Relaxed structures from a DFT study of these cases:
- N on Si's site with added H near the interface of HfO2/SiO2 on Si0.75Ge0.25(001) strained to Si
- N on Si's site near the interface of HfO2/SiO2 on Si0.75Ge0.25(001) strained to Si

They can include metastable forms and reference structures, such as a clean host or a free molecule. Learned potentials proposed many of the starting structures, and made any amorphous part.

A periodic cell (Ge22H5Hf33NO130Si99, charge -2), relaxed in HSE06:
290
Lattice="10.8885 0 0 0 10.8885 0 1.0626 -0.3853 38.1647" pbc="T T T"
O 2.854 2.74 0.052
O 8.331 8.107 0.108
Si 4.053 3.839 0.236
Si 9.485 9.249 0.219
Si 1.612 1.725 0.342
Si 2.01 7.051 0.308
Si 4.08 9.369 0.287
Si 7.216 6.968 0.419
Si 7.508 1.778 0.508
Si 9.143 3.541 0.501
Si 0.256 8.123 1.509
Ge 2.844 0.035 1.553
Si 8.522 0.026 1.645
Si 5.682 2.75 1.608
Si 3.075 5.488 1.64
Ge 5.598 8.167 1.642
Ge 8.312 5.368 1.742
Ge 0.078 2.735 1.77
Si 4.314 1.359 2.944
Ge 1.569 4.194 3.005
Si 9.823 6.769 2.965
Si 1.531 9.503 2.978
Ge 7.033 9.593 2.987
Si 6.92 4.058 3.132
Si 4.346 6.78 3.114
Si 9.78 1.266 3.179
Si 5.633 0.034 4.38
Ge 2.95 2.718 4.359
Si 8.352 2.685 4.424
Si 0.21 5.49 4.439
Ge 8.42 8.134 4.357
Si 2.924 8.181 4.369
Si 5.658 5.438 4.507
Si 0.275 10.822 4.476
Si 7 1.344 5.774
Si 1.609 1.351 5.801
Si 4.266 4.09 5.795
Si 9.737 4.073 5.77
Si 1.574 6.842 5.755
Si 7.049 6.788 5.809
Si 4.297 9.541 5.754
Si 9.758 9.501 5.78
Si 0.212 2.707 7.134
Si 5.676 8.179 7.115
Si 2.991 0.034 7.167
Ge 8.39 -0.027 7.162
Ge 5.623 2.702 7.151
Si 8.414 5.442 7.17
Ge 2.908 5.473 7.166
Ge 11.084 8.133 7.183
Si 9.773 1.365 8.542
Si 1.52 4.084 8.526
Si 4.325 6.854 8.508
Si 7.015 9.478 8.542
Ge 1.588 9.566 8.547
Si 4.333 1.334 8.599
Ge 7.028 4.08 8.556
Si 9.727 6.773 8.598
Si 2.936 2.779 9.849
Si 5.802 0.023 9.915
Si 11.082 0.003 9.94
Si 5.644 5.506 9.868
Ge 8.31 2.581 9.977
Si 11.071 5.41 9.955
Ge 2.987 8.193 9.969
Si 8.373 8.153 9.953
Si 1.638 1.376 11.174
Si 4.218 4.236 11.209
Si 9.655 4.053 11.262
Si 1.525 6.829 11.3
Si 7.001 6.77 11.29
Si 4.433 9.598 11.262
Si 9.685 9.56 11.357
Si 6.808 1.445 11.483
H 5.064 3.384 12.077
Ge 11.065 2.639 12.52
Ge 3.217 0.266 12.58
Si 8.281 0.027 12.72
Ge 8.176 5.261 12.73
Si 2.946 5.577 12.659
Ge 5.702 8.174 12.714
Si 11.088 8.199 12.675
Ge 1.591 4.057 13.84
Si 1.738 9.657 13.803
Si 9.753 1.302 14.035
Si 9.689 6.756 14.008
N 5.827 2.551 14.101
Si 4.246 6.902 14.151
Si 4.574 1.502 14.342
Ge 7.054 9.521 14.302
Si 6.815 3.841 14.409
Si 0.587 0.198 15.226
Si 2.688 2.517 15.227
Si 10.934 5.188 15.19
Si 3.279 8.764 15.316
Si 8.76 2.949 15.37
Si 5.828 5.729 15.452
Si 5.089 10.359 15.453
Si 8.243 7.801 15.563
O 1.595 1.394 15.712
O 9.89 4.068 15.847
O 7.058 6.727 15.873
H 0.795 5.843 16.288
O 2.989 3.389 16.584
O 11.221 10.263 16.648
O 8.322 2.142 16.753
O 2.474 8.626 16.797
O 5.09 5.485 16.915
H 5.402 10.561 16.904
O 8.888 8.061 17.087
Si 1.284 9.371 17.611
O 6.51 3.578 18.003
Si 2.592 3.408 18.125
Si 7.889 2.743 18.168
O 10.055 5.942 18.183
O 1.08 4.006 18.323
Si 5.324 4.655 18.251
Si 9.787 7.531 18.316
O 11.204 8.301 18.361
O 2.67 1.919 18.739
O 9.215 3.524 18.741
O 3.86 4.188 18.814
Si 10.508 4.529 18.823
O 1.965 10.264 18.801
O 7.437 1.577 19.185
O 5.959 5.545 19.465
Si 2.055 0.751 19.631
O 9.02 7.765 19.782
O 11.443 1.254 20.036
O 6.654 10.103 20.146
Si 7.522 0.574 20.416
O 10.716 4.788 20.408
O 9.11 0.26 20.621
O 2.906 0.58 21.005
Si 6.357 5.178 20.974
Si 10.388 1.028 21.201
O 7.794 4.545 21.321
Si 9.184 7.982 21.37
Hf 5.984 8.795 21.427
O 5.255 4.153 21.617
O 6.332 6.653 21.678
O 7.068 1.212 21.824
O 3.229 5.768 21.837
O 10.322 8.95 21.811
Hf 9.704 4.465 21.976
O 10.033 2.409 22.059
O 4.144 8.238 22.074
O 9.308 6.578 22.242
O 7.823 8.54 22.185
O 2.821 3.157 22.335
O 1.545 7.717 22.316
Si 3.861 4.374 22.355
O 11.051 0.283 22.487
Si 3.002 7.195 22.539
O 5.416 10.244 22.736
Hf 3.11 1.038 22.898
O 11.259 4.804 23.325
Hf 0.686 9.244 23.292
O 2.588 9.971 23.447
Hf 7.557 6.619 23.469
Hf 6.562 0.839 23.687
O 4.864 1.919 23.731
O 1.577 1.819 23.887
O 3.819 4.599 24.013
O 6.451 4.998 23.998
Hf 10.426 1.546 24.094
O 8.837 4.866 24.125
O 8.397 1.982 24.176
O 3.327 7.207 24.213
O 5.864 7.592 24.227
Hf 1.826 3.827 24.339
Hf 4.436 9.185 24.279
O 11.447 7.834 24.826
Hf 10.406 6.039 24.883
O 8.7 7.436 24.942
O 10.624 10.615 24.891
O 6.21 10.141 25.058
Hf 7.488 3.604 25.176
Hf 5.027 5.91 25.155
O 3.707 0.316 25.252
O 10.992 3.052 25.423
O 1.353 5.483 25.622
O 6.556 1.669 25.689
Hf 4.518 2.175 25.859
O 2.7 3.003 26.057
O 5.57 3.997 26.103
Hf 2.142 7.311 26.169
O 3.696 8.763 26.188
O 6.68 6.26 26.501
O 3.736 6.016 26.672
O 8.598 9.762 26.684
O 9.77 5.996 26.764
Hf 6.814 -0.25 26.913
Hf 8.285 7.57 26.937
Hf 10.519 10.422 26.945
O 1.45 0.762 27.02
O 1.27 9.113 27.037
O 7.973 3.746 27.074
Hf 3.014 10.459 27.075
O 9.922 1.446 27.212
Hf 0.927 2.7 27.318
O 4.685 0.895 27.516
O 6.49 8.819 27.722
Hf 6.498 4.906 28.06
O 1.933 6.896 28.229
O 9.96 7.926 28.182
O 7.254 1.132 28.342
O 10.377 3.907 28.356
Hf 8.864 2.492 28.541
O 2.229 3.778 28.479
O 4.895 3.677 28.642
Hf 3.366 5.461 28.654
O 8.013 6.162 28.708
Hf 9.945 5.85 28.904
O 5.204 6.391 29.007
O 2.763 9.707 29.043
O 10.613 10.319 29.027
Hf 0.818 8.499 29.138
Hf 5.586 1.873 29.361
O 0.914 1.858 29.516
O 7.289 3.454 29.57
Hf 5.757 8.325 29.55
O 5.401 10.478 29.812
O 3.721 1.498 30.053
O 11.056 6.92 30.265
O 9.263 1.861 30.425
Hf 2.349 2.961 30.36
O 2.885 5.092 30.535
O 7.37 8.199 30.529
Hf 10.886 0.472 30.74
Hf 3.607 10.358 30.688
O 9.536 4.634 30.907
O 0.883 9.341 31.044
O 4.407 8.473 31.054
O 5.844 2.484 31.399
Hf 7.922 3.227 31.562
O 1.937 0.826 31.754
O 1.055 3.667 31.818
Si 10.574 4.475 32.124
Si 7.708 8.389 32.095
O 3.502 3.369 32.218
O 7.066 4.911 32.234
O 9.166 7.825 32.344
Hf 11.156 7.848 32.31
O 9.871 0.084 32.429
O 2.392 7.195 32.414
O 7.464 9.933 32.47
Hf 2.508 5.168 32.622
Si 4.822 2.58 32.671
O 7.802 1.683 32.775
O 11.236 5.791 32.768
O 6.503 7.574 32.91
O 3.202 9.82 32.854
O 4.243 1.093 33.011
Si 8.404 0.229 33.083
Si 2.733 0.455 33.146
O 4.73 5.937 33.096
Hf 4.049 7.934 33.128
O 9.761 3.564 33.224
Si 6.377 5.924 33.252
O 5.427 3.286 34.004
O 11.173 8.701 34.089
O 1.911 0.763 34.457
O 2.446 5.185 34.572
O 8.255 0.044 34.698
O 7.186 5.825 34.656
Si 9.98 3.407 34.894
O 3.412 7.59 34.968
O 11.509 2.859 35.211
O 8.787 2.47 35.399
O 9.624 4.885 35.416
O 9.258 7.437 35.384
O 3.483 2.506 35.459
Si 5.108 2.764 35.541
Si 10.749 8.116 35.53
O 6.192 1.536 35.647
Si 1.953 1.93 35.598
Si 8.484 6.038 35.63
Si 2.439 6.428 35.608
Si 7.803 1.211 35.723
O 11.817 6.951 35.847
O 5.444 3.757 36.779
O 10.818 9.179 36.773
O 1.871 1.231 37.043
O 2.839 5.858 37.066
O 7.867 5.967 37.117
O 8.127 0.75 37.214
H 5.79 9.551 37.236
H 10.676 3.57 37.328
O 4.031 7.888 37.96

A periodic cell (Ge22H5Hf33NO130Si99, charge -2), relaxed in r2SCAN:
290
Lattice="10.8885 0 0 0 10.8885 0 1.0626 -0.3853 38.1647" pbc="T T T"
O 2.849 2.76 0.037
O 8.324 8.122 0.096
Si 4.051 3.861 0.219
Si 9.482 9.267 0.203
Si 1.605 1.744 0.326
Si 2.008 7.057 0.298
Si 4.083 9.38 0.278
Si 7.214 6.977 0.407
Si 7.512 1.797 0.486
Si 9.153 3.563 0.481
Ge 2.842 0.051 1.535
Si 0.254 8.137 1.495
Si 8.521 0.044 1.632
Si 5.685 2.771 1.585
Si 3.076 5.5 1.635
Ge 5.6 8.177 1.633
Ge 8.316 5.382 1.729
Ge 0.081 2.751 1.762
Si 4.316 1.377 2.923
Ge 1.572 4.203 3.001
Si 9.824 6.782 2.957
Si 1.534 9.515 2.966
Ge 7.035 9.606 2.974
Si 6.922 4.072 3.117
Si 4.347 6.795 3.108
Si 9.78 1.282 3.168
Ge 8.421 8.149 4.348
Si 5.632 0.047 4.365
Ge 2.958 2.731 4.353
Si 8.351 2.698 4.415
Si 0.214 5.502 4.435
Si 2.924 8.192 4.367
Si 5.661 5.449 4.501
Si 0.275 10.835 4.466
Si 4.302 9.555 5.746
Si 1.612 1.362 5.789
Si 7.001 1.353 5.766
Si 4.271 4.101 5.798
Si 9.736 4.083 5.762
Si 1.58 6.846 5.76
Si 7.052 6.804 5.8
Si 9.763 9.507 5.776
Si 0.226 2.727 7.125
Si 5.669 8.182 7.112
Si 2.988 0.043 7.16
Ge 8.39 -0.019 7.156
Ge 5.631 2.707 7.151
Ge 2.912 5.481 7.18
Si 8.416 5.456 7.163
Ge 11.087 8.14 7.185
Si 9.796 1.364 8.521
Si 1.535 4.08 8.543
Ge 7.013 4.116 8.547
Si 4.342 6.847 8.526
Si 7.02 9.477 8.535
Ge 1.597 9.568 8.548
Si 4.307 1.361 8.592
Si 9.731 6.777 8.601
Si 5.744 -0.006 9.883
Si 11.099 0.011 9.945
Ge 8.368 2.646 9.919
Si 2.988 2.836 9.893
Si 5.592 5.455 9.916
Si 11.086 5.421 9.964
Si 8.368 8.144 9.961
Ge 2.989 8.187 9.974
Si 1.653 1.408 11.165
Si 6.971 1.335 11.325
Si 4.41 4.047 11.341
Si 9.674 4.062 11.287
Si 1.576 6.793 11.322
Si 6.974 6.757 11.286
Si 4.423 9.589 11.293
Si 9.72 9.529 11.35
Ge 11.08 2.641 12.542
Ge 3.185 0.258 12.594
Si 3.031 5.493 12.622
Si 8.331 -0.018 12.737
Ge 8.18 5.279 12.738
Ge 5.698 8.16 12.733
Si 11.119 8.17 12.683
H 6.088 2.301 12.936
Si 1.73 9.655 13.839
N 5.78 2.586 13.909
Ge 1.598 4.078 13.851
Si 9.761 1.304 14.049
Si 9.695 6.759 14.035
Si 4.224 6.886 14.157
Ge 7.05 9.511 14.313
Si 4.503 1.48 14.357
Si 6.826 3.899 14.416
Si 10.931 5.183 15.213
Si 0.583 0.199 15.266
Si 2.663 2.552 15.263
Si 3.276 8.761 15.348
Si 8.742 2.932 15.391
Si 5.79 5.743 15.485
Si 5.099 10.366 15.484
Si 8.238 7.794 15.585
O 1.604 1.394 15.743
O 9.872 4.058 15.848
O 7.056 6.705 15.883
H 0.792 5.827 16.318
O 2.99 3.406 16.616
O 11.212 10.265 16.683
O 8.288 2.126 16.762
O 2.467 8.628 16.823
O 5.059 5.497 16.942
H 5.42 10.588 16.929
O 8.878 8.059 17.101
Si 1.275 9.367 17.653
O 6.486 3.579 17.979
Si 7.861 2.735 18.188
Si 2.582 3.4 18.165
O 10.033 5.924 18.177
O 1.061 3.984 18.335
Si 5.31 4.659 18.282
Si 9.77 7.514 18.338
O 11.193 8.282 18.377
O 2.682 1.901 18.747
O 9.199 3.505 18.742
O 3.846 4.193 18.849
Si 10.489 4.518 18.846
O 1.958 10.257 18.837
O 7.386 1.576 19.197
O 5.968 5.543 19.476
Si 2.066 0.748 19.674
O 8.989 7.744 19.787
O 0.569 1.274 20.058
O 6.653 10.088 20.148
Si 7.52 0.561 20.424
O 10.706 4.794 20.421
O 9.12 0.268 20.571
O 2.921 0.57 21.038
Si 6.368 5.174 20.993
Si 10.381 1.032 21.207
O 7.806 4.523 21.304
Si 9.179 7.983 21.378
Hf 5.982 8.8 21.46
O 5.263 4.142 21.62
O 6.352 6.653 21.688
O 7.097 1.192 21.842
O 3.235 5.75 21.838
O 10.343 8.949 21.755
Hf 9.701 4.46 22.006
O 4.13 8.226 22.05
O 10.022 2.413 22.06
O 7.834 8.562 22.207
O 2.825 3.138 22.337
O 9.304 6.582 22.252
O 1.531 7.69 22.316
Si 3.867 4.356 22.365
O 11.017 0.273 22.496
Si 2.996 7.181 22.536
O 5.392 10.26 22.738
Hf 3.136 1.028 22.949
O 11.273 4.81 23.325
Hf 0.673 9.23 23.285
O 2.565 9.951 23.447
Hf 7.561 6.631 23.494
Hf 6.576 0.833 23.712
O 4.904 1.948 23.733
O 1.568 1.801 23.899
O 3.821 4.586 24.026
O 6.447 5.003 23.99
Hf 10.416 1.531 24.114
O 8.839 4.867 24.129
O 8.396 1.986 24.179
O 3.325 7.199 24.212
O 5.86 7.607 24.213
Hf 1.825 3.813 24.344
Hf 4.419 9.19 24.287
O 11.444 7.827 24.824
Hf 10.411 6.033 24.898
O 10.615 10.594 24.896
O 8.707 7.455 24.951
O 6.195 10.132 25.066
O 3.699 0.327 25.212
Hf 7.479 3.602 25.175
Hf 5.02 5.92 25.152
O 10.978 3.061 25.423
O 1.357 5.476 25.637
O 6.561 1.666 25.713
Hf 4.51 2.193 25.855
O 2.685 3.009 26.078
O 5.566 4.009 26.108
Hf 2.134 7.313 26.176
O 3.696 8.76 26.194
O 6.679 6.27 26.487
O 3.738 6.019 26.675
O 8.575 9.773 26.69
O 9.772 5.995 26.773
Hf 6.769 -0.25 26.929
Hf 8.274 7.593 26.944
Hf 10.495 10.412 26.949
O 1.434 0.767 27.015
O 1.258 9.114 27.031
O 7.978 3.755 27.067
Hf 3.008 10.47 27.058
O 9.907 1.446 27.199
Hf 0.919 2.706 27.319
O 4.69 0.892 27.51
O 6.49 8.792 27.723
Hf 6.489 4.912 28.051
O 1.923 6.9 28.236
O 9.952 7.948 28.18
O 7.254 1.128 28.358
O 10.37 3.91 28.361
Hf 8.856 2.491 28.533
O 2.213 3.792 28.485
O 4.872 3.696 28.646
Hf 3.364 5.465 28.657
O 8.003 6.167 28.711
Hf 9.935 5.851 28.904
O 5.205 6.39 29.01
O 2.745 9.716 29.029
O 10.599 10.331 29.036
Hf 0.813 8.507 29.136
Hf 5.575 1.883 29.34
O 0.907 1.862 29.508
Hf 5.751 8.319 29.546
O 7.277 3.466 29.557
O 5.395 10.473 29.807
O 3.71 1.499 30.043
O 11.045 6.931 30.271
O 9.261 1.879 30.43
Hf 2.342 2.963 30.356
O 2.882 5.11 30.544
O 7.367 8.19 30.528
Hf 10.882 0.485 30.741
Hf 3.594 10.355 30.672
O 9.517 4.659 30.891
O 4.386 8.462 31.045
O 0.893 9.353 31.048
O 5.83 2.5 31.385
Hf 7.906 3.235 31.546
O 1.932 0.845 31.752
O 1.034 3.674 31.807
Si 10.555 4.49 32.109
Si 7.692 8.394 32.096
O 3.482 3.369 32.226
O 7.055 4.925 32.218
Hf 11.146 7.858 32.301
O 9.859 0.089 32.43
O 2.372 7.201 32.415
O 9.152 7.833 32.362
O 7.442 9.943 32.458
Hf 2.49 5.171 32.617
Si 4.816 2.59 32.664
O 7.779 1.694 32.774
O 11.214 5.799 32.776
O 6.48 7.583 32.913
O 3.194 9.825 32.852
O 4.248 1.101 33.022
Si 8.385 0.238 33.073
Si 2.733 0.464 33.141
O 4.707 5.933 33.091
Hf 4.033 7.939 33.116
O 9.732 3.572 33.204
Si 6.357 5.928 33.242
O 5.43 3.306 33.993
O 11.179 8.715 34.084
O 1.908 0.767 34.456
O 2.427 5.179 34.574
O 7.171 5.825 34.649
O 8.239 0.05 34.692
Si 9.961 3.419 34.87
O 3.396 7.592 34.967
O 11.492 2.87 35.187
O 8.766 2.49 35.396
O 9.622 4.901 35.401
O 9.243 7.456 35.377
O 3.471 2.533 35.452
Si 5.099 2.788 35.527
Si 10.74 8.127 35.519
Si 1.941 1.95 35.581
Si 8.474 6.048 35.614
Si 2.423 6.429 35.602
Si 7.787 1.222 35.712
O 6.175 1.55 35.653
O 11.8 6.954 35.858
O 5.437 3.789 36.764
O 10.811 9.2 36.76
O 1.852 1.259 37.035
O 2.833 5.856 37.063
O 7.863 5.971 37.109
O 8.124 0.751 37.203
H 5.798 9.56 37.229
H 10.709 3.604 37.32
O 4.036 7.893 37.951

A periodic cell (Ge22H5Hf33NO130Si99, charge -2), relaxed in r2SCAN:
290
Lattice="10.8885 0 0 0 10.8885 0 1.0626 -0.3853 38.1647" pbc="T T T"
O 2.816 2.797 0.066
O 8.288 8.162 0.117
Si 4.029 3.886 0.234
Si 9.459 9.292 0.215
Si 1.577 1.773 0.34
Si 1.983 7.083 0.314
Si 4.047 9.414 0.3
Si 7.187 7.006 0.416
Si 7.494 1.831 0.511
Si 9.127 3.597 0.498
Si 0.221 8.159 1.514
Ge 2.805 0.083 1.556
Si 5.653 2.795 1.606
Ge 5.568 8.204 1.643
Si 8.501 0.074 1.654
Ge 8.279 5.412 1.746
Si 3.056 5.531 1.653
Ge 10.937 2.777 1.777
Si 4.275 1.409 2.94
Ge 1.54 4.234 3.013
Si 9.782 6.814 2.977
Si 1.492 9.55 2.987
Ge 6.998 9.637 2.988
Si 6.886 4.107 3.143
Si 4.316 6.833 3.129
Si 9.752 1.316 3.194
Si 5.593 0.085 4.377
Si 8.313 2.73 4.426
Ge 2.913 2.756 4.376
Si 0.171 5.529 4.444
Si 2.893 8.233 4.376
Ge 8.382 8.186 4.373
Si 0.243 -0.016 4.495
Si 5.632 5.505 4.53
Si 1.559 1.407 5.84
Si 6.958 1.39 5.782
Si 4.239 4.134 5.797
Si 9.686 4.119 5.779
Si 1.534 6.889 5.751
Si 4.26 9.602 5.764
Si 9.712 9.558 5.801
Si 7.003 6.872 5.852
Ge 2.876 5.521 7.145
Ge 8.336 0.025 7.193
Si 2.958 0.089 7.195
Ge 5.588 2.741 7.16
Si 11.015 2.745 7.166
Si 8.368 5.487 7.191
Ge 11.042 8.175 7.178
Si 5.64 8.289 7.161
Si 1.466 4.139 8.494
Si 4.278 6.918 8.482
Ge 1.535 9.61 8.546
Si 4.297 1.405 8.637
Si 9.679 1.408 8.613
Ge 6.965 4.125 8.583
Si 9.685 6.828 8.601
Si 6.967 9.602 8.657
Si 2.863 2.834 9.825
Si 5.586 5.581 9.847
Si 11.033 0.037 9.944
Si 11.046 5.457 9.931
Ge 2.941 8.221 9.95
Si 8.332 8.193 9.971
Si 5.727 0.164 10.091
Ge 8.203 2.651 10.095
Si 4.138 4.309 11.147
Si 1.606 1.401 11.158
Si 9.682 4.077 11.256
Si 1.503 6.848 11.284
Si 6.965 6.788 11.294
Si 4.394 9.57 11.278
Si 9.672 9.568 11.361
Si 6.863 1.46 11.834
H 5.01 3.444 11.968
Ge 3.131 0.21 12.548
Ge 11.069 2.65 12.528
Ge 8.212 5.286 12.684
Si 2.901 5.598 12.664
Ge 5.681 8.166 12.738
Si 11.075 8.196 12.669
Si 8.356 -0.059 12.892
N 6.097 2.241 13.351
Si 1.744 9.585 13.826
Ge 1.601 4.04 13.864
Si 9.719 6.732 13.999
Si 9.869 1.279 14.091
Si 4.671 1.424 14.09
Si 6.877 3.686 14.145
Si 4.245 6.863 14.166
Ge 7.051 9.409 14.392
Si 2.858 2.531 15.145
Si 10.922 5.15 15.203
Si 0.717 0.183 15.255
Si 8.753 2.872 15.348
Si 5.794 5.532 15.357
Si 3.311 8.742 15.352
Si 5.107 10.384 15.435
O 1.888 1.283 15.591
Si 8.227 7.628 15.573
O 7.133 6.415 15.722
O 9.803 4.07 15.804
H 0.763 5.807 16.311
O 3.116 3.302 16.557
O 8.282 2.087 16.714
O 11.312 10.339 16.707
O 5.119 5.335 16.845
O 2.5 8.627 16.82
H 5.354 -0.146 16.865
O 8.824 7.884 17.099
Si 1.307 9.356 17.665
O 6.564 3.535 17.998
Si 2.65 3.308 18.099
Si 7.923 2.669 18.175
Si 5.361 4.59 18.248
O 10.11 5.851 18.195
O 1.131 3.915 18.25
Si 9.787 7.431 18.329
O 11.177 8.257 18.286
O 2.713 1.81 18.686
O 9.29 3.411 18.69
O 3.896 4.111 18.799
Si 10.57 4.429 18.832
O 1.976 10.184 18.893
O 7.447 1.501 19.165
O 5.974 5.519 19.432
Si 2.11 0.706 19.688
O 9.029 7.691 19.774
O 0.618 1.256 20.063
O 6.7 10.034 20.133
Si 7.572 0.503 20.414
O 10.788 4.674 20.407
O 9.176 0.222 20.546
O 2.978 0.559 21.038
Si 6.405 5.149 20.951
Si 10.419 0.999 21.203
O 7.85 4.494 21.229
Si 9.219 7.946 21.368
Hf 6.015 8.767 21.465
O 5.303 4.124 21.597
O 6.398 6.622 21.654
O 10.388 8.91 21.73
O 7.153 1.142 21.826
O 3.271 5.719 21.836
Hf 9.736 4.424 21.991
O 4.157 8.195 22.008
O 10.04 2.376 22.051
O 9.341 6.539 22.228
O 7.88 8.527 22.196
O 2.87 3.111 22.331
O 1.563 7.657 22.308
Si 3.912 4.328 22.363
O 11.043 0.238 22.494
Si 3.032 7.155 22.525
O 5.436 10.227 22.731
Hf 3.177 1.014 22.966
O 11.3 4.777 23.311
Hf 0.707 9.201 23.275
O 2.596 9.923 23.431
Hf 7.593 6.607 23.482
Hf 6.621 0.806 23.707
O 4.962 1.93 23.71
O 1.587 1.783 23.887
O 3.862 4.557 24.024
O 6.474 4.986 23.982
Hf 10.443 1.508 24.114
O 8.865 4.839 24.109
O 8.424 1.968 24.171
O 3.362 7.182 24.199
O 5.892 7.591 24.179
Hf 1.859 3.788 24.34
Hf 4.445 9.178 24.287
O 11.468 7.802 24.813
Hf 10.438 6.005 24.89
O 8.734 7.431 24.936
O 10.646 10.573 24.895
Hf 5.047 5.91 25.146
O 6.21 10.116 25.07
O 3.717 0.32 25.187
Hf 7.499 3.579 25.171
O 10.999 3.045 25.418
O 1.386 5.459 25.624
O 6.588 1.652 25.708
Hf 4.526 2.187 25.83
O 2.699 3 26.087
O 5.591 4.005 26.109
Hf 2.155 7.299 26.175
O 3.716 8.746 26.188
O 6.697 6.272 26.479
O 3.762 6.01 26.672
O 8.591 9.765 26.681
O 9.799 5.986 26.765
Hf 6.775 -0.255 26.933
Hf 8.297 7.589 26.933
Hf 10.511 10.4 26.949
O 1.451 0.759 27.019
O 1.277 9.104 27.025
Hf 3.031 10.466 27.045
O 8 3.751 27.061
O 9.923 1.438 27.199
Hf 0.937 2.697 27.318
O 4.718 0.884 27.499
O 6.519 8.781 27.729
Hf 6.506 4.91 28.043
O 1.935 6.887 28.231
O 9.975 7.945 28.167
O 7.273 1.123 28.361
O 10.386 3.905 28.363
Hf 8.871 2.486 28.53
O 2.226 3.787 28.492
O 4.883 3.711 28.654
Hf 3.387 5.455 28.659
O 8.025 6.166 28.701
Hf 9.956 5.849 28.897
O 5.224 6.392 29.009
O 2.76 9.71 29.022
O 10.614 10.324 29.039
Hf 0.834 8.505 29.133
Hf 5.584 1.882 29.325
O 0.917 1.859 29.515
Hf 5.767 8.32 29.547
O 7.29 3.465 29.551
O 5.404 10.473 29.804
O 3.721 1.5 30.039
O 11.055 6.936 30.273
O 9.27 1.877 30.432
Hf 2.351 2.963 30.361
O 2.89 5.116 30.547
O 7.38 8.2 30.535
Hf 10.891 0.483 30.742
Hf 3.602 10.355 30.666
O 9.528 4.658 30.895
O 0.914 9.355 31.049
O 4.398 8.466 31.051
O 5.841 2.505 31.386
Hf 7.914 3.237 31.541
O 1.944 0.851 31.756
O 1.045 3.679 31.815
Si 10.564 4.495 32.114
Si 7.704 8.4 32.103
O 3.493 3.375 32.229
O 7.065 4.927 32.225
Hf 11.156 7.864 32.301
O 9.871 0.093 32.439
O 2.381 7.208 32.422
O 9.163 7.837 32.37
O 7.455 9.948 32.478
Hf 2.5 5.177 32.62
Si 4.829 2.598 32.666
O 7.793 1.703 32.781
O 11.224 5.806 32.778
O 6.491 7.587 32.917
O 3.206 9.834 32.859
O 4.259 1.112 33.035
Si 8.398 0.247 33.084
Si 2.745 0.473 33.144
O 4.715 5.939 33.095
Hf 4.043 7.947 33.117
O 9.743 3.584 33.216
Si 6.365 5.932 33.245
O 5.432 3.317 34.002
O 11.181 8.724 34.09
O 1.916 0.781 34.459
O 2.433 5.192 34.582
O 8.25 0.069 34.708
O 7.175 5.832 34.657
Si 9.965 3.435 34.88
O 3.406 7.603 34.974
O 11.495 2.884 35.203
O 8.771 2.508 35.412
O 9.625 4.916 35.417
O 9.244 7.469 35.391
O 3.474 2.542 35.47
Si 5.101 2.801 35.535
Si 10.742 8.141 35.525
Si 1.943 1.961 35.586
Si 8.475 6.061 35.622
Si 2.427 6.444 35.607
Si 7.793 1.241 35.726
O 6.18 1.567 35.666
O 11.804 6.972 35.867
O 5.426 3.799 36.781
O 10.803 9.211 36.773
O 1.843 1.274 37.045
O 2.827 5.878 37.078
O 7.856 5.991 37.118
O 8.118 0.78 37.226
H 10.698 3.651 37.347
H 5.76 9.601 37.254
O 3.997 7.932 37.973
